Relaxed structures from a DFT study of interstitial H in amorphous In2O3

They can include metastable forms and reference structures, such as a clean host or a free molecule. Learned potentials proposed many of the starting structures, and made any amorphous part.

A periodic cell (HIn72O108, charge +1), relaxed in HSE06:
181
Lattice="13.5484 0 0 0 13.5484 0 0 0 13.5484" pbc="T T T"
In 0.494 2.619 0.106
O 5.304 4.741 0.103
In 9.66 6.358 0.083
In 3.874 11.32 0.338
In 12.844 6.642 0.645
O 11.018 10.795 0.62
In 11.238 3.672 0.743
O 0.777 11.374 0.712
O 1.049 0.78 0.904
O 9.842 8.256 0.968
O 12.892 8.712 1.048
O 2.804 9.552 1.136
O 3.056 6.342 1.159
In 12.456 12.197 1.212
In 4.34 8.069 1.331
In 9.135 10.274 1.276
O 5.71 11.112 1.342
In 6.79 5.632 1.397
O 4.52 2.242 1.479
O 11.149 5.663 1.511
In 2.948 0.703 1.649
In 9.343 0.683 1.585
In 3.752 4.395 1.618
O 8.235 12.483 1.644
O 12.998 3.066 1.941
O 6.273 7.572 1.983
O 10.302 2.512 2.144
O 0.514 6.009 2.131
O 8.619 5.163 2.17
O 3.101 12.216 2.225
O 11.266 13.539 2.282
O 7.774 1.89 2.612
In 1.672 10.755 2.649
O 5.472 4.707 2.84
O 2.296 3.843 3
In 12.295 9.262 2.986
O 13.198 11.326 3.043
In 5.824 1.766 3.093
In 1.777 7.184 3.133
O 8.243 10.114 3.124
In 6.788 11.791 3.053
In 10.038 6.397 3.249
In 11.966 1.715 3.356
In 0.297 4.394 3.372
O 3.629 7.921 3.397
O 5.494 13.337 3.439
In 8.945 3.39 3.494
O 0.792 8.978 3.637
O 2.893 0.958 3.749
In 6.994 8.494 3.686
O 11.721 7.432 3.858
O 11.029 10.388 4.154
O 5.764 10.336 4.28
In 3.701 12.639 4.267
O 8.579 7.351 4.393
In 3.024 2.861 4.643
O 12.733 3.252 4.637
O 10.124 4.795 4.581
O 2.768 10.739 4.595
O 12.854 0.471 4.788
O 5.106 2.55 4.842
In 5.544 5.414 4.792
O 0.839 6.139 4.847
In 12.228 12.059 4.781
O 10.028 1.997 4.924
O 7.464 4.295 4.98
H 8.09 5.044 4.994
In 9.25 10.777 5.02
O 7.834 12.384 4.982
O 5.823 7.436 5.115
In 4.261 9.024 5.07
O 3.719 4.828 5.541
In 12.388 6.92 5.729
In 1.114 9.617 5.654
In 9.139 0.398 5.909
In 11.201 3.678 5.989
O 0.222 11.402 6.009
O 10.468 12.31 6.021
In 6.163 11.351 6.145
O 1.687 2.616 6.176
O 7.946 9.671 6.174
O 4.665 12.981 6.217
In 2.372 6.171 6.271
O 2.604 8.251 6.319
In 0.038 1.286 6.518
In 8.364 7.534 6.457
In 5.508 1.588 6.598
O 13.038 8.649 6.58
O 7.533 1.407 6.861
O 4.907 9.827 6.91
O 10.41 7.439 7.034
In 7.796 3.771 7.124
O 12.212 5.358 7.061
O 7.335 5.826 7.166
O 12.331 2.659 7.531
O 9.763 3.904 7.607
O 5.917 3.413 7.737
O 1.506 0.281 7.836
In 2.626 3.061 7.945
O 1.76 5.117 7.902
O 7.082 11.995 7.896
In 3.441 13.066 7.945
O 4.051 1.545 8.025
In 0.522 11.863 7.991
O 12.614 13.404 7.989
O 9.674 0.526 8.115
In 11.559 9.055 8.066
O 2.456 11.045 8.216
In 3.547 8.906 8.257
In 7.899 10.142 8.305
O 9.962 10.457 8.284
O 4.292 6.863 8.39
In 10.883 12.345 8.361
O 7.856 8.068 8.465
In 13.403 4.393 8.607
In 10.625 5.953 8.574
In 7.706 0.191 8.83
In 6.297 6.487 8.843
O 12.6 10.691 8.892
In 10.629 2.407 8.996
O 1.085 2.795 9.366
O 11.942 7.515 9.4
O 1.859 8.005 9.419
O 3.523 3.918 9.649
In 2.728 6.069 9.623
In 0.31 0.875 9.724
In 5.469 3.064 9.742
O 11.571 4.364 9.692
O 6.364 1.202 10.044
O 4.242 9.703 10.021
O 3.776 12.917 9.966
O 9.198 6.073 10.138
O 11.915 1.361 10.228
O 8.978 2.646 10.279
In 2.813 11.138 10.336
O 6.391 4.869 10.389
O 0.461 5.589 10.418
O 7.559 10.018 10.378
O 0.834 12.401 10.362
In 0.123 7.739 10.547
In 8.55 8.014 10.537
O 10.828 12.262 10.614
O 6.461 7.554 10.708
O 8.154 12.944 10.731
In 12.644 11.362 10.93
In 2.537 2.921 11.236
In 9.128 11.175 11.245
In 8.407 4.469 11.332
O 10.018 9.239 11.359
In 5.724 9.505 11.411
In 4.911 0.061 11.484
O 3.485 5.901 11.538
O 4.471 2.21 11.59
In 12.093 5.041 11.556
In 8.08 1.274 11.677
O 1.217 1.384 11.684
O 13.065 9.545 11.762
In 11.346 0.684 12.046
In 5.522 6.238 12.059
O 5.299 11.477 12.171
O 2.332 10.945 12.288
O 11.54 6.945 12.515
O 7.505 3.052 12.604
O 10.23 4.556 12.592
O 0.924 7.509 12.633
O 12.719 12.784 12.665
In 1.349 13.013 12.733
O 6.386 0.546 12.95
O 12.121 2.416 12.907
In 1.978 5.765 12.942
O 7.711 6.05 12.946
O 5.051 8.172 12.924
In 11.306 9.03 12.997
O 8.194 10.679 13.037
O 9.569 0.667 13.06
O 13.429 4.833 13.152
O 3.449 13.352 13.227
In 5.643 2.638 13.265
O 2.348 3.667 13.253
In 1.092 9.505 13.302
In 6.87 12.146 13.508

A periodic cell (HIn72O108, charge +1), relaxed in r2SCAN:
181
Lattice="13.5484 0 0 0 13.5484 0 0 0 13.5484" pbc="T T T"
In 9.668 6.338 0.023
In 0.496 2.594 0.114
O 5.294 4.743 0.102
In 3.91 11.318 0.352
In 12.905 6.61 0.562
In 11.199 3.618 0.732
O 0.79 11.366 0.701
O 0.989 0.716 0.925
O 11.165 10.656 0.941
O 12.976 8.666 0.994
O 9.883 8.18 1.087
O 2.82 9.552 1.143
O 3.051 6.344 1.181
In 12.521 12.306 1.244
In 4.338 8.066 1.341
In 6.789 5.617 1.387
O 11.221 5.624 1.405
In 9.175 10.273 1.381
O 5.76 11.08 1.361
O 4.492 2.24 1.497
In 9.312 0.721 1.631
In 3.747 4.384 1.642
In 2.925 0.703 1.66
O 8.277 12.453 1.709
O 12.975 3.057 1.94
O 6.291 7.577 1.955
O 8.666 5.24 2.112
O 0.51 5.989 2.108
O 10.269 2.556 2.202
O 3.142 12.211 2.229
O 11.243 0.016 2.316
O 7.779 1.941 2.595
In 1.693 10.76 2.65
O 5.495 4.663 2.847
In 12.252 9.401 2.836
O 2.258 3.821 2.983
In 5.84 1.866 3.12
In 10.184 6.45 3.061
In 1.75 7.208 3.107
O 13.238 11.402 3.06
In 6.772 11.838 3.082
O 8.23 10.051 3.201
In 11.934 1.749 3.39
In 0.266 4.4 3.376
O 3.619 7.94 3.405
O 5.485 13.406 3.455
In 8.913 3.508 3.558
O 0.756 9.007 3.593
In 6.885 8.533 3.679
O 2.793 0.939 3.767
O 11.695 7.593 3.806
O 10.993 10.456 4.119
O 5.71 10.383 4.284
In 3.691 12.66 4.283
O 10.357 4.88 4.443
H 8.137 6.228 4.383
O 8.505 7.136 4.352
In 2.966 2.856 4.643
O 2.757 10.746 4.621
O 12.811 3.209 4.698
O 12.821 0.483 4.805
O 0.801 6.162 4.829
In 12.203 12.084 4.78
O 5.032 2.555 4.869
O 7.456 4.208 4.922
In 5.624 5.293 4.887
O 10.031 2.057 4.959
O 7.818 12.387 5.005
O 5.832 7.419 5.105
In 4.226 9.03 5.093
In 9.243 10.788 5.069
O 3.705 4.824 5.535
In 1.058 9.624 5.623
In 12.332 6.94 5.658
In 9.143 0.431 5.918
In 11.218 3.729 5.974
O 0.197 11.423 6.007
O 10.453 12.315 6.072
O 1.673 2.627 6.212
In 2.365 6.183 6.25
O 7.923 9.62 6.157
In 6.132 11.377 6.161
O 4.652 13.006 6.236
O 2.562 8.273 6.316
In 0.027 1.31 6.517
In 8.275 7.529 6.51
In 5.498 1.601 6.611
O 12.986 8.659 6.562
O 7.521 1.375 6.882
O 4.93 9.807 6.932
In 7.797 3.809 6.954
O 12.204 5.402 7.046
O 10.342 7.45 6.974
O 7.176 5.846 7.087
O 12.319 2.684 7.54
O 9.746 3.966 7.581
O 5.936 3.435 7.715
O 1.511 0.293 7.854
O 1.739 5.129 7.885
O 7.052 11.988 7.926
In 2.643 3.091 7.954
In 11.504 9.066 8.036
In 0.514 11.875 7.984
In 3.445 13.082 7.978
O 12.61 13.428 7.999
O 9.682 0.546 8.125
O 4.079 1.563 8.108
In 3.501 8.91 8.25
O 2.447 11.038 8.2
In 7.822 10.119 8.335
O 9.895 10.459 8.327
O 4.224 6.855 8.355
In 10.874 12.346 8.357
In 10.597 5.952 8.543
O 7.815 8.045 8.505
In 13.39 4.397 8.577
In 7.71 0.203 8.839
In 6.224 6.449 8.846
O 12.554 10.711 8.876
In 10.611 2.422 8.975
O 1.093 2.812 9.39
O 11.877 7.527 9.376
O 1.818 8.049 9.439
In 2.667 6.083 9.626
In 0.308 0.889 9.729
In 5.461 3.033 9.713
O 3.532 3.952 9.652
O 11.544 4.356 9.666
O 4.256 9.716 9.992
O 3.742 12.912 10.004
O 6.361 1.178 10.078
O 9.171 6.059 10.12
O 11.91 1.387 10.226
O 8.962 2.614 10.278
In 2.783 11.111 10.325
O 6.37 4.849 10.387
O 0.438 5.593 10.377
O 7.554 9.987 10.431
O 0.832 12.392 10.389
In 0.057 7.732 10.544
In 8.523 7.982 10.585
O 10.82 12.292 10.622
O 6.409 7.542 10.694
O 8.135 12.917 10.753
In 12.629 11.353 10.929
In 2.538 2.926 11.238
In 9.14 11.155 11.232
In 8.383 4.447 11.303
O 10.029 9.216 11.414
In 5.691 9.487 11.422
In 4.918 0.046 11.504
In 12.097 4.957 11.542
O 3.478 5.889 11.527
O 4.471 2.202 11.591
In 8.068 1.262 11.704
O 1.206 1.382 11.711
O 13.056 9.538 11.766
In 11.311 0.668 12.024
In 5.509 6.215 12.056
O 5.341 11.471 12.193
O 2.371 10.919 12.295
O 11.553 6.932 12.459
O 7.507 3.057 12.635
O 10.212 4.517 12.559
O 0.947 7.479 12.597
O 12.681 12.761 12.676
In 1.354 12.983 12.715
O 12.113 2.407 12.879
O 7.704 6.075 12.899
O 5.019 8.159 12.925
O 6.392 0.533 12.994
In 2.007 5.732 12.954
In 11.332 9.018 13.046
O 9.553 0.644 13.097
O 13.49 4.783 13.099
O 8.322 10.69 13.098
O 3.448 13.353 13.234
In 5.63 2.626 13.285
O 2.389 3.628 13.295
In 1.122 9.481 13.291
In 6.931 12.127 13.522

A periodic cell (HIn72O108, charge +1), relaxed in HSE06:
181
Lattice="13.5484 0 0 0 13.5484 0 0 0 13.5484" pbc="T T T"
In 9.672 6.344 0.041
In 0.494 2.617 0.107
O 5.299 4.743 0.088
In 3.893 11.318 0.346
In 12.897 6.612 0.58
In 11.189 3.618 0.743
O 0.77 11.371 0.702
O 1.027 0.76 0.895
O 11.142 10.65 0.936
O 9.865 8.204 1.024
O 12.96 8.662 1.012
O 3.035 6.327 1.147
O 2.808 9.558 1.124
In 12.487 12.275 1.243
In 4.306 8.047 1.325
In 6.786 5.636 1.379
O 11.205 5.627 1.426
In 9.158 10.259 1.353
O 5.736 11.104 1.363
O 4.506 2.23 1.478
In 2.934 0.695 1.644
In 9.303 0.726 1.619
In 3.74 4.384 1.615
O 8.254 12.473 1.716
O 12.966 3.053 1.93
O 6.259 7.58 1.958
O 0.484 6 2.138
O 10.247 2.565 2.206
O 8.639 5.246 2.156
O 3.115 12.208 2.218
O 11.246 0.044 2.273
O 7.761 1.93 2.608
In 1.672 10.761 2.64
O 5.468 4.697 2.805
In 12.238 9.38 2.86
O 2.267 3.815 2.977
In 5.824 1.793 3.099
In 10.181 6.386 3.116
In 1.714 7.215 3.129
O 13.22 11.397 3.06
In 6.776 11.802 3.087
O 8.235 10.031 3.178
In 11.91 1.747 3.391
In 0.276 4.377 3.355
O 3.574 7.944 3.379
O 5.479 13.355 3.451
In 8.873 3.487 3.578
O 0.736 9.013 3.604
O 2.817 0.93 3.742
In 6.892 8.511 3.678
O 11.664 7.57 3.84
O 11.01 10.443 4.149
O 5.733 10.338 4.292
In 3.681 12.646 4.271
H 8.123 6.238 4.44
O 8.501 7.136 4.394
O 10.29 4.842 4.49
In 2.966 2.836 4.63
O 2.75 10.736 4.593
O 12.773 3.231 4.665
O 12.795 0.486 4.816
O 5.026 2.52 4.833
In 5.583 5.298 4.812
O 0.796 6.16 4.839
In 12.218 12.073 4.802
O 7.414 4.234 4.936
O 10.006 2.043 4.964
O 7.81 12.353 5.002
O 5.789 7.394 5.055
In 4.219 9.007 5.071
In 9.245 10.79 5.056
O 3.697 4.816 5.515
In 1.073 9.62 5.624
In 12.352 6.944 5.686
In 9.142 0.417 5.925
In 11.215 3.717 5.987
O 0.213 11.412 6.019
O 10.449 12.319 6.057
O 1.671 2.602 6.193
In 2.357 6.163 6.238
O 7.966 9.614 6.172
In 6.117 11.354 6.166
O 4.634 12.97 6.222
O 2.564 8.25 6.309
In 0.017 1.298 6.526
In 5.516 1.622 6.59
In 8.345 7.555 6.55
O 13.003 8.662 6.567
O 7.5 1.295 6.877
O 4.895 9.793 6.905
In 7.808 3.881 6.955
O 10.385 7.451 7.019
O 12.211 5.396 7.055
O 7.256 5.897 7.155
O 12.318 2.68 7.537
O 9.751 3.954 7.588
O 5.987 3.414 7.719
O 1.505 0.291 7.859
In 2.62 3.06 7.948
O 1.757 5.113 7.881
O 7.047 11.961 7.92
O 4.072 1.565 8.035
In 0.523 11.875 7.992
In 3.442 13.09 7.96
O 12.614 13.414 7.999
O 9.677 0.543 8.131
In 11.549 9.075 8.059
O 2.449 11.055 8.226
In 3.511 8.904 8.254
In 7.883 10.143 8.346
O 9.945 10.469 8.313
O 4.267 6.87 8.394
In 10.878 12.363 8.378
O 7.85 8.086 8.531
In 13.398 4.4 8.59
In 10.625 5.961 8.577
In 7.691 0.189 8.817
In 6.26 6.486 8.872
O 12.592 10.709 8.894
In 10.608 2.423 8.985
O 1.08 2.804 9.373
O 11.913 7.538 9.393
O 1.834 8.014 9.416
O 3.531 3.91 9.641
In 2.696 6.068 9.607
In 0.298 0.89 9.734
In 5.481 3.053 9.709
O 11.563 4.363 9.682
O 4.242 9.71 10.005
O 3.786 12.916 9.977
O 6.369 1.196 10.059
O 9.194 6.079 10.145
O 11.898 1.366 10.224
O 8.99 2.642 10.301
In 2.811 11.141 10.334
O 6.38 4.865 10.387
O 0.448 5.591 10.382
O 7.559 10.008 10.435
O 0.829 12.415 10.402
In 0.096 7.729 10.544
In 8.543 8.006 10.591
O 10.83 12.265 10.626
O 6.445 7.551 10.723
O 8.163 12.942 10.72
In 12.643 11.361 10.935
In 2.552 2.909 11.235
In 9.133 11.178 11.245
In 8.395 4.46 11.317
O 10.014 9.236 11.433
In 5.693 9.49 11.415
In 4.923 0.053 11.498
O 3.485 5.888 11.507
O 4.481 2.199 11.588
In 12.097 4.976 11.558
In 8.077 1.27 11.679
O 1.21 1.389 11.692
O 13.049 9.547 11.773
In 11.328 0.696 12.044
In 5.508 6.222 12.055
O 5.33 11.465 12.198
O 2.346 10.935 12.286
O 11.553 6.929 12.484
O 7.498 3.051 12.607
O 10.221 4.532 12.58
O 0.949 7.5 12.593
O 12.675 12.779 12.689
In 1.343 13 12.72
O 12.122 2.445 12.873
In 2.003 5.747 12.916
O 7.716 6.059 12.927
O 5.023 8.156 12.921
O 6.398 0.531 12.967
In 11.33 9.013 13.043
O 9.562 0.687 13.088
O 13.494 4.816 13.104
O 8.311 10.745 13.1
O 3.445 13.343 13.223
In 5.637 2.634 13.269
O 2.373 3.644 13.261
In 1.106 9.496 13.289
In 6.901 12.141 13.542

A periodic cell (HIn72O108, charge +1), relaxed in r2SCAN:
181
Lattice="13.5484 0 0 0 13.5484 0 0 0 13.5484" pbc="T T T"
In 0.492 2.529 0.065
O 5.279 4.721 0.091
In 9.636 6.321 0.15
In 3.905 11.293 0.328
In 12.87 6.604 0.585
In 11.319 3.674 0.711
O 11.047 10.787 0.675
O 0.799 11.351 0.737
O 1.084 0.715 0.956
O 12.895 8.692 1.014
O 9.846 8.232 1.122
O 2.793 9.512 1.124
O 3.236 6.368 1.233
In 12.488 12.231 1.202
In 4.441 8.153 1.314
O 5.744 11.05 1.347
In 6.818 5.492 1.357
In 9.166 10.343 1.419
O 4.479 2.281 1.509
O 11.231 5.658 1.54
In 9.37 0.745 1.626
In 3.016 0.666 1.724
In 3.84 4.4 1.719
O 8.286 12.482 1.698
O 6.344 7.468 1.848
O 0.738 6.03 1.931
O 13.184 3.087 1.974
O 8.695 5.231 2.111
O 10.399 2.573 2.243
O 3.189 12.158 2.22
O 11.278 13.494 2.374
O 7.844 1.993 2.511
In 1.694 10.785 2.674
O 5.611 4.539 2.906
In 12.281 9.322 2.929
O 2.377 3.785 3.033
In 1.868 7.291 3.066
O 13.205 11.365 3.059
In 6.727 11.949 3.057
In 12.125 1.72 3.195
In 5.926 2.064 3.152
In 10.12 6.49 3.189
O 8.03 10.141 3.169
O 5.466 0.032 3.261
In 0.467 4.509 3.292
O 3.723 8.071 3.367
In 7.082 8.332 3.529
In 8.953 3.484 3.569
O 0.785 9.003 3.596
O 2.727 0.81 3.832
O 11.832 7.475 3.822
O 10.853 10.521 3.875
H 11.699 4.168 4.124
In 3.839 12.584 4.27
O 12.498 3.598 4.443
O 8.752 7.486 4.356
O 5.402 10.883 4.358
O 10.366 4.842 4.497
In 2.952 2.716 4.683
O 2.665 10.773 4.659
In 12.129 12.155 4.677
O 12.782 0.606 4.808
O 0.94 6.148 4.752
O 4.976 2.466 4.92
O 7.39 3.893 4.933
In 5.768 5.297 4.989
O 5.916 7.482 5.027
In 9.185 10.772 5.007
O 7.827 12.452 4.995
O 9.939 2.105 5.098
In 4.311 9.133 5.061
O 3.806 4.811 5.565
In 1.069 9.663 5.637
In 12.418 6.87 5.69
In 9.113 0.411 5.957
O 0.026 11.404 6.008
O 10.453 12.292 6.026
In 11.089 3.636 6.137
O 1.529 2.69 6.174
In 2.497 6.207 6.242
O 7.864 9.683 6.156
In 6.172 11.452 6.225
O 2.619 8.299 6.27
O 4.683 13.066 6.291
In 8.282 7.504 6.375
In 0.015 1.219 6.605
O 13.047 8.605 6.576
In 5.486 1.593 6.673
O 7.104 5.795 6.926
O 4.997 9.803 6.94
O 7.507 1.352 6.982
In 7.778 3.715 6.971
O 12.198 5.328 7.045
O 10.364 7.409 6.978
O 12.293 2.631 7.558
O 9.677 3.969 7.702
O 1.483 0.251 7.834
O 5.913 3.437 7.761
In 2.616 3.153 7.902
O 1.725 5.173 7.86
In 11.523 9.007 8.025
In 0.489 11.832 7.979
O 7.126 11.975 7.975
In 3.423 13.089 7.972
O 3.993 1.605 8.111
O 12.585 13.404 8.079
O 9.7 0.513 8.164
In 3.531 8.922 8.209
O 2.437 11.018 8.159
O 4.228 6.843 8.294
In 7.848 10.052 8.292
O 9.919 10.397 8.267
In 10.857 12.28 8.338
O 7.852 7.944 8.425
In 10.565 5.942 8.536
In 13.395 4.408 8.607
In 6.238 6.42 8.777
In 7.719 0.193 8.898
O 12.556 10.647 8.884
In 10.609 2.379 9.065
O 1.08 2.788 9.354
O 11.902 7.473 9.389
O 1.847 8.057 9.438
O 3.498 3.998 9.641
In 2.697 6.099 9.623
In 5.425 3.041 9.746
O 11.538 4.35 9.656
In 0.295 0.858 9.77
O 4.246 9.715 9.972
O 3.718 12.897 9.988
O 6.328 1.173 10.097
O 9.221 6.038 10.174
O 8.953 2.585 10.332
In 2.759 11.093 10.309
O 0.827 12.353 10.323
O 11.944 1.458 10.352
O 6.384 4.854 10.366
O 0.437 5.593 10.41
O 7.574 9.963 10.375
In 0.096 7.74 10.528
O 6.417 7.54 10.634
In 8.531 7.96 10.555
O 10.821 12.258 10.622
O 8.117 12.903 10.802
In 12.64 11.306 10.923
In 2.481 2.968 11.199
In 8.378 4.437 11.342
In 9.122 11.139 11.269
O 10.029 9.211 11.359
In 5.715 9.506 11.373
In 4.891 0.037 11.491
In 11.98 5.126 11.49
O 3.521 5.975 11.528
O 4.407 2.21 11.579
O 1.205 1.372 11.714
In 8.038 1.252 11.75
O 13.069 9.485 11.766
In 11.274 0.549 12.049
In 5.558 6.242 12.049
O 5.334 11.469 12.164
O 2.334 10.912 12.287
O 11.471 6.955 12.526
O 10.189 4.51 12.608
O 12.747 12.694 12.636
O 7.463 3.053 12.655
O 0.905 7.418 12.66
In 1.378 12.976 12.763
O 7.705 6.046 12.893
O 5.059 8.2 12.887
O 6.349 0.526 12.995
In 2.138 5.825 13.041
In 11.266 9.028 13.044
O 9.498 0.539 13.102
O 8.256 10.635 13.102
O 2.265 3.73 13.202
O 13.123 4.63 13.153
O 3.469 13.337 13.232
O 12.051 1.997 13.296
In 5.579 2.593 13.275
In 1.086 9.471 13.317
In 6.918 12.123 13.517

A periodic cell (HIn72O108, charge +1), relaxed in HSE06:
181
Lattice="13.5484 0 0 0 13.5484 0 0 0 13.5484" pbc="T T T"
In 0.483 2.556 0.054
O 5.284 4.735 0.11
In 9.639 6.324 0.158
In 3.889 11.301 0.326
In 12.876 6.605 0.595
In 11.311 3.682 0.724
O 11.001 10.774 0.658
O 0.774 11.348 0.748
O 1.122 0.768 0.93
O 9.802 8.251 1.04
O 12.872 8.692 1.033
O 2.792 9.527 1.099
O 3.212 6.35 1.218
In 12.446 12.174 1.203
In 4.41 8.135 1.307
In 9.108 10.315 1.345
O 5.727 11.083 1.345
In 6.825 5.525 1.372
O 4.495 2.295 1.507
O 11.215 5.676 1.546
In 9.362 0.743 1.607
In 3.025 0.668 1.713
O 8.267 12.489 1.682
In 3.876 4.431 1.765
O 6.321 7.489 1.863
O 13.179 3.072 1.979
O 0.695 6.046 1.992
O 8.688 5.224 2.133
O 10.394 2.568 2.245
O 3.158 12.161 2.212
O 11.278 13.515 2.299
O 7.843 1.973 2.538
In 1.673 10.787 2.671
O 5.625 4.594 2.915
O 2.394 3.799 3.048
In 12.277 9.292 2.966
In 5.921 1.997 3.135
In 1.835 7.287 3.105
O 8.063 10.122 3.146
O 13.184 11.358 3.064
In 6.742 11.921 3.059
In 12.12 1.697 3.182
In 10.121 6.431 3.233
In 0.473 4.484 3.293
O 5.472 13.537 3.253
O 3.678 8.076 3.35
In 7.101 8.325 3.536
In 8.94 3.459 3.59
O 0.772 9.005 3.613
O 2.768 0.811 3.811
O 11.808 7.452 3.862
O 10.913 10.471 3.993
H 11.716 4.127 4.13
In 3.843 12.563 4.251
O 12.511 3.574 4.446
O 8.732 7.429 4.368
O 5.415 10.859 4.357
O 10.369 4.791 4.504
O 2.666 10.763 4.634
In 2.97 2.702 4.677
In 12.162 12.119 4.733
O 12.773 0.587 4.802
O 0.942 6.133 4.778
O 4.991 2.447 4.892
O 7.401 3.935 4.957
In 5.779 5.325 4.981
O 5.886 7.493 4.987
In 4.307 9.117 5.047
In 9.194 10.783 5.006
O 7.829 12.43 4.99
O 9.92 2.099 5.121
O 3.83 4.831 5.561
In 1.088 9.652 5.645
In 12.442 6.865 5.715
In 9.11 0.402 5.967
O 0.075 11.393 6.029
O 10.45 12.308 6.023
In 11.088 3.624 6.147
O 1.55 2.661 6.159
In 2.501 6.19 6.245
O 7.901 9.666 6.153
In 6.152 11.44 6.226
O 2.624 8.281 6.275
O 4.67 13.05 6.279
In 8.325 7.507 6.397
In 0.005 1.217 6.596
O 13.056 8.604 6.577
In 5.496 1.602 6.657
O 7.115 5.829 6.948
O 4.968 9.801 6.921
O 7.494 1.316 6.972
In 7.782 3.754 6.978
O 10.379 7.402 7.014
O 12.205 5.322 7.057
O 12.29 2.625 7.555
O 9.681 3.97 7.705
O 1.47 0.258 7.834
O 5.945 3.413 7.77
In 2.592 3.128 7.905
O 1.74 5.158 7.864
O 3.98 1.604 8.046
In 11.549 9.011 8.033
In 0.494 11.831 8.002
O 7.13 11.96 7.954
In 3.409 13.101 7.952
O 12.584 13.389 8.055
O 9.686 0.51 8.174
In 3.537 8.925 8.22
O 2.443 11.034 8.183
O 4.258 6.864 8.323
In 7.893 10.066 8.28
O 9.953 10.407 8.252
O 7.866 7.968 8.432
In 10.857 12.296 8.359
In 13.397 4.418 8.626
In 10.585 5.945 8.562
In 6.26 6.454 8.792
In 7.696 0.182 8.88
O 12.572 10.642 8.893
In 10.601 2.381 9.072
O 1.063 2.783 9.347
O 11.924 7.483 9.394
O 1.852 8.016 9.429
O 3.493 3.967 9.634
In 2.731 6.088 9.609
In 5.441 3.065 9.749
O 11.548 4.352 9.674
In 0.278 0.853 9.761
O 4.22 9.71 9.996
O 3.748 12.91 9.963
O 6.327 1.19 10.08
O 9.225 6.056 10.18
O 11.92 1.412 10.331
O 8.968 2.615 10.344
In 2.779 11.13 10.32
O 0.809 12.356 10.298
O 6.392 4.876 10.359
O 0.425 5.59 10.423
O 7.57 9.982 10.354
In 0.115 7.728 10.532
In 8.542 7.982 10.545
O 10.827 12.231 10.631
O 6.447 7.556 10.654
O 8.137 12.931 10.774
In 12.648 11.303 10.926
In 2.475 2.935 11.179
In 8.386 4.451 11.348
In 9.105 11.154 11.259
O 10.004 9.225 11.374
In 5.716 9.516 11.369
In 4.884 0.054 11.486
In 11.979 5.125 11.511
O 3.558 5.993 11.505
O 4.407 2.216 11.576
In 8.037 1.265 11.725
O 1.201 1.351 11.688
O 13.068 9.482 11.771
In 11.289 0.559 12.063
In 5.582 6.259 12.059
O 5.309 11.472 12.163
O 2.295 10.948 12.281
O 11.484 6.953 12.535
O 7.436 3.056 12.612
O 10.185 4.526 12.623
O 12.741 12.694 12.647
O 0.919 7.421 12.677
In 1.364 12.994 12.785
O 7.705 6.036 12.918
O 5.074 8.205 12.894
O 6.343 0.54 12.97
In 2.176 5.838 12.998
In 11.259 9.016 13.036
O 9.503 0.59 13.086
O 2.214 3.75 13.12
O 8.203 10.679 13.067
O 12.058 2.053 13.247
O 13.093 4.647 13.184
O 3.466 13.336 13.232
In 5.57 2.62 13.262
In 1.073 9.482 13.318
In 6.878 12.152 13.523
